Relaxed structures: amorphous Hf51Al29Ta20 oxide

A learned potential made each cell by melting and quenching, and DFT then relaxed it at 0 K.

A cell of the glass, with its volume free (Al9Hf17O65Ta7), relaxed in r2SCAN+rVV10:
98
Lattice="10.6512 0 0 0 10.6512 0 0 0 10.6512" pbc="T T T"
O 1.966 1.937 0.024
O 9.827 2.804 0.245
Ta 5.534 3.747 0.526
Hf 0.935 6.433 0.68
O 8.091 10.106 0.686
O 9.842 5.368 0.852
O 5.446 5.49 0.991
O 7.361 6.984 1.019
Hf 0.986 3.39 1.075
O 5.543 0.44 1.429
Hf 3.51 1.325 1.414
O 4.795 8.406 1.378
O 10.46 10.305 1.353
O 3.961 3.501 1.606
O 2.873 10.16 1.811
O 6.6 2.873 1.93
Hf 8.588 3.55 1.942
Al 5.628 6.942 1.964
O 1.65 5.082 2.074
O 1.277 7.769 2.137
O 1.934 2.252 2.489
O 3.913 6.562 2.626
O 9.251 8.105 2.565
Ta 8.97 10.21 2.588
Al 8.083 6.805 2.669
O 8.471 1.388 2.773
O 10.398 3.258 2.804
Hf 3.136 8.483 2.762
O 8.112 5.092 2.982
Hf 6.314 1.141 3.217
Hf 3.309 4.79 3.222
O 7.205 9.826 3.261
O 4.308 1.578 3.409
O 6.568 7.333 3.48
Al 0.144 8.04 3.504
Al 0.871 2.422 3.954
O 10.26 9.774 4.077
O 5.093 4.525 4.184
O 10.243 6.58 4.385
O 1.69 8.494 4.449
O 4.376 8.565 4.414
Al 6.208 8.874 4.511
O 1.744 0.897 4.694
Al 3.272 1.788 4.802
O 6.794 2.589 4.802
O 2.353 3.404 4.78
O 2.742 5.927 4.89
O 5.893 0.022 5.018
O 10.277 2.26 5.261
Al 1.037 10.04 5.281
Ta 6.287 4.473 5.579
O 8.077 5.152 5.803
Hf 3.086 7.749 5.881
Ta 9.789 5.909 6.033
Al 2.195 4.79 6.144
O 7.094 8.436 6.11
O 8.176 0.26 6.299
O 4.186 1.502 6.268
Hf 6.447 1.375 6.385
O 0.457 4.698 6.39
O 5.55 5.993 6.501
O 2.264 9.551 6.527
O 10.504 10.322 6.658
Ta 9.706 1.424 6.753
O 10.04 7.542 6.903
O 5.775 3.354 7.058
O 4.506 8.617 7.103
Hf 8.75 9.052 7.135
O 2.411 6.483 7.317
O 8.216 2.482 7.428
O 3.007 4.047 7.516
Hf 3.711 10.443 7.562
Hf 6.051 7.489 7.758
O 2.561 1.432 8.114
O 5.551 0.791 8.176
Hf 4.245 2.639 8.289
O 10.474 2.057 8.478
O 7.901 7.386 8.523
O 9.1 4.87 8.665
O 8.641 10.042 8.848
Hf 3.056 5.573 8.991
O 4.74 6.771 9.117
Al 1.277 1.22 9.255
Ta 8.789 3.1 9.274
O 5.933 9.082 9.408
O 4.583 4.247 9.482
O 3.399 10.065 9.481
O 0.586 10.294 9.473
O 7.454 1.888 9.869
Hf 6.374 0.262 10.225
O 1.579 4.772 10.168
Hf 8.473 6.219 10.174
O 2.466 7.218 10.23
Hf 4.145 8.413 10.179
O 4.765 1.925 10.298
O 10.067 7.682 10.34
Ta 9.791 9.579 10.36
O 7.588 4.282 10.593

A cell of the glass, with its volume free (Al10Hf17O64Ta6), relaxed in r2SCAN+rVV10:
97
Lattice="10.619 0 0 0 10.619 0 0 0 10.619" pbc="T T T"
O 5.676 2.639 0.249
Hf 1.879 6.175 0.226
O 10.367 10.185 0.23
O 6.853 6.563 0.318
O 1.366 8.099 0.298
O 8.928 4.379 0.694
O 3.69 7.245 0.677
O 2.976 2.203 0.802
O 0.278 2.307 0.752
O 3.841 10.031 0.785
O 3.091 4.661 0.866
O 9.385 7.339 0.927
O 7.126 9.223 0.876
O 7.529 1.382 1.036
Hf 5.074 5.94 1.204
Al 0.115 0.718 1.519
Al 9.569 5.682 1.623
O 0.695 5.274 1.72
Al 7.726 7.638 1.67
Al 6.523 2.714 1.848
Hf 1.611 3.413 1.975
Hf 3.653 0.818 2.062
O 5.85 4.331 2.219
Ta 7.261 10.459 2.187
O 9.314 0.54 2.549
O 6.122 7.225 2.501
O 1.548 0.786 2.612
O 5.608 1.356 2.679
O 8.379 6.081 2.859
O 8.31 8.906 2.946
O 7.802 3.176 3.124
O 5.693 9.633 3.235
O 0.106 2.963 3.388
O 2.911 3.345 3.438
O 0.423 8.508 3.608
O 3.197 8.202 3.653
Ta 9.157 2.103 3.824
Hf 6.801 5.298 3.787
O 4.609 5.886 3.758
Ta 4.986 7.943 3.983
Al 9.614 9.416 4.002
O 3.557 0.589 4.09
Al 3.285 4.817 4.305
O 1.91 5.916 4.277
O 7.556 0.64 4.401
O 10.285 0.374 4.75
Ta 1.574 7.672 4.821
Hf 5.451 0.461 4.856
Hf 1.693 0.79 4.86
O 6.522 7.086 5.07
O 5.389 2.398 5.49
O 7.299 4.501 5.473
O 4.887 9.161 5.521
O 8.902 9.001 5.576
O 9.2 2.403 5.683
O 2.012 9.646 5.741
O 3.777 4.404 5.949
O 0.288 7.31 6.156
Hf 8.582 0.387 6.342
O 1.997 2.298 6.272
O 3.152 7.444 6.318
Hf 7.654 7.807 6.506
O 4.023 0.587 6.654
Al 3.537 9.372 6.693
Ta 4.084 2.523 6.808
O 6.927 9.827 6.851
Hf 8.205 3.681 6.964
O 1.526 5.236 7.038
O 7.513 1.805 7.411
Ta 3.403 5.876 7.389
O 8.421 6.077 7.411
O 10.106 0.091 7.487
Al 1.307 3.522 7.507
O 5.274 5.865 7.642
O 10.09 4.022 7.659
Hf 10.473 6.278 7.812
O 3.083 3.822 8.248
O 4.314 9.024 8.292
O 5.105 2.45 8.416
O 6.866 7.863 8.417
Al 6.047 9.419 8.363
O 1.009 2.474 8.907
O 7.656 4.012 8.944
O 10.104 7.896 8.871
O 2.735 6.715 8.976
Hf 0.306 0.626 9.115
Hf 6.746 5.887 9.055
O 1.952 10.14 9.061
O 6.324 0.053 9.447
O 9.084 1.735 9.497
Hf 7.012 1.809 9.496
O 0.479 5.31 9.639
Hf 9.892 3.52 9.87
Hf 4.023 3.335 10.049
O 5.114 5.036 10.001
Hf 3.118 8.867 10.012
Al 10.302 8.421 10.514

A cell of the glass, with its volume free (Al9Hf17O65Ta7), relaxed in r2SCAN+rVV10:
98
Lattice="10.8316 0 0 0 10.8316 0 0 0 10.8316" pbc="T T T"
O 7.946 2.705 0.307
O 4.133 6.127 0.488
O 6.078 0.656 0.668
O 3.905 8.745 0.675
Al 1.019 3.377 0.813
O 8.736 5.161 0.845
Ta 0.865 6.899 0.996
O 0.669 5.084 1.14
O 9.972 7.575 1.112
O 10.695 2.011 1.224
O 8.967 10.564 1.159
O 2.996 0.547 1.429
Hf 4.215 4.313 1.356
O 0.819 9.469 1.527
O 6.163 4.872 1.581
Hf 5.834 7.056 1.663
O 2.435 3.192 1.793
Al 9.917 9.179 1.821
Ta 2.711 9.596 1.78
O 6.852 8.88 1.91
Ta 7.02 10.684 2.023
O 2.092 7.35 2.409
Al 3.194 1.82 2.604
Hf 7.954 4.676 2.629
O 4.722 2.696 2.732
Al 9.801 1.619 2.808
O 7.338 6.583 2.955
O 8.083 1.117 3.102
O 9.462 3.299 3.143
O 4.015 5.242 3.158
O 4.786 7.719 3.291
O 9.404 8.832 3.509
O 3.459 9.723 3.502
Al 3.3 6.777 3.63
O 5.96 10.762 3.652
O 10.543 0.429 3.866
O 2.593 1.285 4.18
O 7.051 3.615 4.167
O 9.097 5.479 4.265
Al 5.216 9.192 4.305
Hf 5.029 3.833 4.44
Hf 8.136 7.358 4.683
O 0.455 3.44 4.911
Hf 6.974 1.389 4.951
O 6.685 8.546 5.021
O 1.411 9.375 5.002
Ta 10.467 9.689 4.979
Al 2.833 10.483 5.037
Ta 9.487 3.793 5.137
O 3.17 3.846 5.255
O 2.824 6.724 5.27
O 5.306 2.175 5.556
O 8.665 2.217 5.689
Hf 1.88 2.443 5.77
O 4.378 9.886 5.777
O 5.263 5.315 5.884
O 9.717 8 5.914
O 7.774 6.266 6.435
O 2.311 0.535 6.54
O 7.091 0.17 6.562
Hf 3.338 5.448 6.644
O 10.06 10.571 6.608
O 9.677 4.519 6.95
O 0.459 2.103 7.373
O 2.231 3.792 7.463
O 0.683 6.266 7.529
Hf 6.327 5.23 7.648
Hf 9.477 6.624 7.553
Hf 5.147 10.398 7.602
Hf 8.464 10.311 7.941
Ta 1.034 0.25 8.056
O 1.224 9.198 8.055
O 4.547 4.335 8.16
O 3.128 6.755 8.228
Hf 0.388 4.029 8.312
O 5.659 6.961 8.282
Al 1.567 7.528 8.39
O 4.948 1.393 8.547
O 6.671 9.407 8.45
O 8.833 8.326 8.552
O 4.046 9.327 8.776
O 7.055 3.685 8.934
Hf 3.395 2.811 8.992
O 7.85 6.028 8.985
Al 7.126 7.77 9.074
O 10.228 0.124 9.176
O 2.249 1.03 9.188
O 7.813 0.845 9.287
O 10.148 5.455 9.381
O 9.897 3.011 9.558
Hf 4.249 7.596 9.738
Hf 6.297 2.036 10.01
O 1.687 3.554 9.977
Ta 8.587 4.454 10.013
O 1.624 7.407 10.193
Hf 9.391 1.297 10.568
O 4.578 3.041 10.597
O 6.224 7.634 10.588

A cell of the glass, with its volume free (Al11Hf17O68Ta7), relaxed in r2SCAN+rVV10:
103
Lattice="10.7066 0 0 0 10.7066 0 0 0 10.7066" pbc="T T T"
O 5.805 1.996 0.105
O 5.893 5.205 0.132
O 9.283 7.92 0.056
O 2.894 0.432 0.296
Hf 7.305 9.063 0.258
O 0.417 2.227 0.391
O 2.674 5.788 0.55
Al 0.177 8.751 0.47
O 8.228 2.639 0.659
Hf 3.941 1.981 0.819
O 5.988 7.735 0.97
O 3.233 8.573 1.031
O 8.15 5.663 1.319
Hf 9.441 4.052 1.447
O 2.763 3.323 1.646
O 0.488 7.308 1.633
O 5.986 10.137 1.585
Hf 6.841 1.308 1.708
Hf 10.569 0.909 1.759
O 0.706 4.418 1.822
Ta 6.09 5.932 1.848
Al 4.816 8.787 1.934
Ta 2.48 6.853 1.982
O 8.261 8.801 2.089
O 0.736 9.785 2.065
Hf 9.248 7.064 2.408
O 8.677 0.533 2.607
O 4.955 1.712 2.556
O 4.4 7.057 2.605
O 5.333 4.508 2.689
O 1.599 1.311 2.986
O 10.081 2.606 2.974
O 7.2 2.604 3.272
Ta 1.675 3.38 3.264
O 9.521 5.204 3.399
O 7.173 6.622 3.436
O 3.919 9.656 3.353
O 2.235 5.605 3.458
Ta 1.923 10.012 3.586
O 1.819 8.126 3.735
Al 8.687 2.118 4.041
Hf 8.212 9.672 3.987
Hf 5.283 3.01 4.131
O 9.502 8.16 4.143
O 6.289 9.258 4.199
O 3.257 3.247 4.263
Al 1.975 6.701 4.884
O 0.567 10.374 4.868
O 0.809 3.852 5.027
O 8.606 0.71 5.065
Al 6.894 6.264 5.118
Ta 4.67 8.972 5.108
O 8.679 3.325 5.336
Ta 9.778 4.796 5.281
O 5.763 4.869 5.339
O 0.271 6.449 5.282
O 3.674 7.341 5.26
O 5.552 1.64 5.517
O 3.019 10.117 5.53
O 8.479 6.194 5.928
O 5.891 7.41 6.097
Hf 9.884 7.864 6.196
O 8.424 9.244 6.216
O 1.75 1.791 6.475
Hf 4.405 5.728 6.532
O 2.328 5.814 6.461
Ta 1.481 10.686 6.627
Al 8.682 0.211 6.728
O 1.046 8.56 6.746
O 5.3 9.75 6.783
Al 5.654 0.788 6.99
Hf 1.679 3.83 7.064
O 3.773 3.894 7.246
O 10.369 4.471 7.223
O 10.281 0.31 7.449
O 7.326 0.777 7.678
O 10.132 7.166 8.149
O 5.412 6.119 8.249
Hf 5.576 8.207 8.173
O 4.689 1.268 8.315
Hf 1.576 7.177 8.272
O 3.482 8.002 8.262
O 1.875 10.655 8.538
Al 4.482 2.95 8.557
O 6.213 3.466 8.636
O 1.213 2.864 8.799
Al 9.593 4.196 8.775
O 1.758 5.292 8.826
O 9.227 2.449 8.867
O 8.195 5.354 8.976
O 7.389 8.005 9.076
Al 6.456 5.089 9.233
Hf 0.24 1.183 9.267
Al 8.842 6.998 9.307
Hf 7.35 1.887 9.453
O 5.195 9.394 9.716
O 1.384 8.34 9.915
Hf 3.159 9.534 9.902
O 3.517 3.261 9.975
O 10.284 4.648 10.33
O 7.71 0.238 10.516
Hf 1.657 4.102 10.586
O 10.445 10.468 10.661

A cell of the glass, with its volume free (Al9Hf17O65Ta7), relaxed in r2SCAN+rVV10:
98
Lattice="10.7306 0 0 0 10.7306 0 0 0 10.7306" pbc="T T T"
Hf 8.569 5.804 0.044
Ta 4.977 0.311 0.083
O 6.614 1.426 0.145
Al 2.333 2.378 0.196
O 6.994 7.179 0.323
O 0.984 1.336 0.383
O 10.381 4.857 0.565
O 3.407 9.956 0.741
O 3.884 2.152 1.01
O 5.643 4.043 1.048
Hf 1.539 5.516 1.112
Hf 10.402 2.83 1.212
O 1.386 7.571 1.335
O 9.518 0.728 1.354
O 1.675 3.489 1.457
Al 4.062 3.778 1.871
Hf 7.654 0.482 2.02
O 8.212 5.808 2.043
O 5.41 0.115 2.09
O 3.357 5.378 2.19
O 7.719 9.285 2.243
O 5.066 8.047 2.323
O 8.89 3.354 2.421
Hf 7.018 7.467 2.434
O 6.705 2.151 2.658
Hf 6.999 4.178 2.655
Hf 3.781 9.695 2.814
O 1.559 9.836 2.917
Al 4.293 6.577 3.066
O 5.893 5.789 3.184
O 0.778 5.981 3.235
Ta 1.004 7.923 3.214
Al 5.184 1.587 3.355
O 0.074 2.239 3.355
O 2.955 7.872 3.417
Hf 10.687 0.275 3.542
O 4.664 3.346 3.542
O 8.634 0.549 3.863
O 3.679 0.724 3.877
O 10.108 8.718 3.965
Al 9.392 3.096 4.213
O 7.729 7.244 4.491
O 7.65 3.916 4.552
O 6.041 0.888 4.773
O 4.697 9.158 4.796
O 4.054 6.259 4.857
O 9.984 4.622 5.006
O 2.346 4.19 5.067
Ta 0.982 5.378 5.245
O 1.44 7.362 5.237
Al 8.911 8.309 5.286
O 0.307 0.284 5.397
Hf 4.424 4.313 5.481
Ta 3.384 7.978 5.59
Hf 7.76 0.786 5.708
Hf 8.001 5.494 5.716
Hf 4.288 0.335 5.855
O 9.169 2.263 5.859
O 2.632 9.718 5.988
O 4.708 2.459 6.247
O 9.407 6.958 6.341
O 8.191 9.614 6.322
O 6.11 5.128 6.46
O 2.797 1.265 7.054
O 0.945 5.554 7.119
Hf 1.169 10.641 7.133
O 5.714 10.506 7.185
O 3.703 7.44 7.283
O 3.63 4.479 7.447
O 8.27 4.433 7.523
O 0.1 9.034 7.531
O 7.747 1.25 7.748
Hf 9.156 2.56 7.997
Hf 10.687 7.161 7.978
Ta 3.781 2.591 8.085
O 10.641 1.12 8.214
Al 6.531 4.736 8.234
Ta 7.173 9.778 8.22
O 6.878 7.98 8.289
O 5.586 3.265 8.799
Hf 3.451 6.082 8.827
O 2.412 9.937 8.783
O 5.49 5.954 9.043
O 2.357 2.851 9.247
O 1.657 7.231 9.188
O 4.333 1.138 9.313
O 9.456 6.864 9.424
O 8.508 10.143 9.498
Al 5.824 7.611 9.777
O 7.524 4.346 9.939
O 5.885 9.636 9.922
O 9.475 2.433 10.046
Hf 10.198 0.318 10.117
O 4.019 7.726 10.052
Ta 2.241 8.82 10.184
Al 6.304 3.134 10.424
O 2.762 5.111 10.386
O 0.493 9.425 10.576

A cell of the glass, with its volume free (Al10Hf17O64Ta6), relaxed in r2SCAN+rVV10:
97
Lattice="10.6745 0 0 0 10.6745 0 0 0 10.6745" pbc="T T T"
O 0.915 4.219 0.156
Hf 6.851 8.497 0.172
Hf 0.852 10.024 0.185
Al 5.209 5.884 0.298
O 1.336 1.347 0.408
O 7.152 1.71 0.387
O 5.21 9.486 0.646
O 9.771 6.093 0.658
Al 8.913 1.799 0.75
O 4.27 1.018 1.112
Ta 2.058 5.119 1.446
O 5.807 7.07 1.542
Al 5.875 1.619 1.577
O 1.835 6.939 1.638
O 0.169 8.795 1.637
O 4.055 5.325 1.685
O 8.089 8.158 1.733
O 2.943 3.232 1.753
Al 9.717 7.442 1.762
O 2.348 9.972 1.932
Hf 2.278 1.4 2.227
O 8.872 2.092 2.464
O 5.89 3.113 2.504
Hf 4.435 9.847 2.546
O 6.227 0.378 2.738
Al 4.336 3.882 2.659
Al 1.708 8.431 2.658
O 7.642 5.441 2.857
O 1.219 4.722 3.012
O 0.664 1.478 3.167
Ta 6.761 7.065 3.205
O 10.098 7.025 3.425
O 3.38 8.22 3.44
Hf 7.761 3.55 3.55
O 5.832 8.836 3.599
O 3.646 0.761 3.727
Al 9.761 1.269 3.876
O 9.292 10.197 3.865
Hf 7.291 10.175 4.218
O 3.772 3.509 4.292
O 9.491 4.072 4.312
O 5.585 6.22 4.439
Hf 0.12 5.477 4.547
O 7.92 8.09 4.529
O 1.234 8.601 4.492
O 7.867 1.568 4.653
O 2.415 5.97 5.025
Hf 9.879 8.539 4.968
Al 3.802 1.83 5.078
O 6.686 3.846 5.239
Ta 2.947 7.841 5.352
O 10.388 1.353 5.536
Al 2.664 4.201 5.534
O 4.102 9.298 5.81
O 0.927 4.182 5.96
O 10.273 6.823 6.056
O 5.097 1.733 6.242
Hf 5.724 5.351 6.224
O 6.829 10.262 6.161
O 2.648 2.429 6.277
Hf 7.105 2.063 6.472
O 8.805 3.225 6.737
Ta 10.539 2.712 6.753
O 3.891 4.627 6.801
O 4.345 7.007 6.764
Hf 5.648 8.751 6.938
O 9.701 9.309 6.878
O 6.84 6.834 7.092
O 1.99 7.758 7.112
O 6.131 3.685 7.756
Hf 4.127 2.732 7.873
Hf 0.118 7.733 7.877
O 0.14 1.418 8.242
O 7.848 1.448 8.302
Hf 2.908 6.017 8.273
O 0.126 3.871 8.461
Al 7.599 6.377 8.588
O 5.154 9.515 8.592
Hf 9.183 10.546 8.605
O 9.281 6.738 8.788
O 2.934 1.404 8.85
O 2.815 3.98 8.892
O 8.083 4.723 8.933
O 1.013 6.229 9.014
O 0.017 9.215 9.238
O 5.37 1.868 9.27
O 7.839 9.267 9.317
Hf 1.403 2.593 9.494
Ta 7.003 3.111 9.568
Ta 9.952 5.059 9.766
O 3.909 6.314 9.842
Hf 4.187 0.057 9.857
O 6.509 6.803 9.871
O 2.577 9.666 9.995
O 8.997 3.289 10.481
O 9.622 0.424 10.599
O 5.973 4.276 10.581
